Ra2Mg4Se5S (C2)

Ra2Mg4Se5S was modelled from RaMg2S3 (Immm; itself a constructed crystal) by replacing 83.3% of the S by Se in an ordered pattern.

The geometry is from HSE06 (540 eV cutoff) under symmetry constraints. Values from r2SCAN and the machine-learned potential PET-MAD-S 1.6 follow a separate relaxation.

Computing times, on virtual CPUs of a shared Intel Xeon server
Method | k-points | One run
HSE06 | 2×2×2 | 2.9 min on 2 CPUs
r2SCAN | 4×4×4 | 2.7 min on 2 CPUs
PET-MAD-S 1.6 | n/a | under 1 s on 1 CPU
One run is the wall time to compute the 12-atom cell from scratch, at fixed geometry with those k-points, plus any analysis of its bands, orbitals and charges, which differs between methods. Semilocal runs correct the energies, forces and stresses of HSE06 for a coarse k-mesh, and a single run's time leaves them out.

Spin-orbit coupling is left out of the properties listed below, though the crystal holds Ra. The formation energy's elemental references include the S8 molecule. The HSE06 k-mesh is coarse, which can put its gap about 0.1 eV off.

Property | Method and value
Band gap (eV) | HSE06 gives 2.69, r2SCAN gives 2.32
Formation energy (eV/atom) | HSE06 gives −1.656, r2SCAN gives −1.745, PET-MAD-S 1.6 gives −1.775
Volume per atom (Å³) | HSE06 gives 26.59, r2SCAN gives 26.72, PET-MAD-S 1.6 gives 26.92
Bulk modulus (GPa) | PET-MAD-S 1.6 gives 48
Harmonic-mean electron mass (m_e) | r2SCAN gives 0.419

In HSE06 the gap is indirect.

At 0 K, HSE06 finds no imaginary vibration at the zone centre.

The crystal is monoclinic (C2). Its primitive cell in POSCAR format:
Ra2Mg4Se5S
1.0
4.3068 5.4603 0
4.3064 -5.46 0
-2.1534 -2.7301 -6.7856
Mg Se S Ra
4 5 1 2
Direct
0.1875 0.4935 0.3859
0.6984 0.0065 0.3859
0.3045 0.0068 0.62
0.8155 0.4932 0.62
0.0001 0.4957 0.0009
0.5008 0.0043 0.0009
0.5492 0.75 0.5984
0.9512 0.75 0.4024
0.4516 0.25 0.4032
0.0463 0.25 0.5926
0.0001 0.9979 0.9949
0.4948 0.5021 0.9949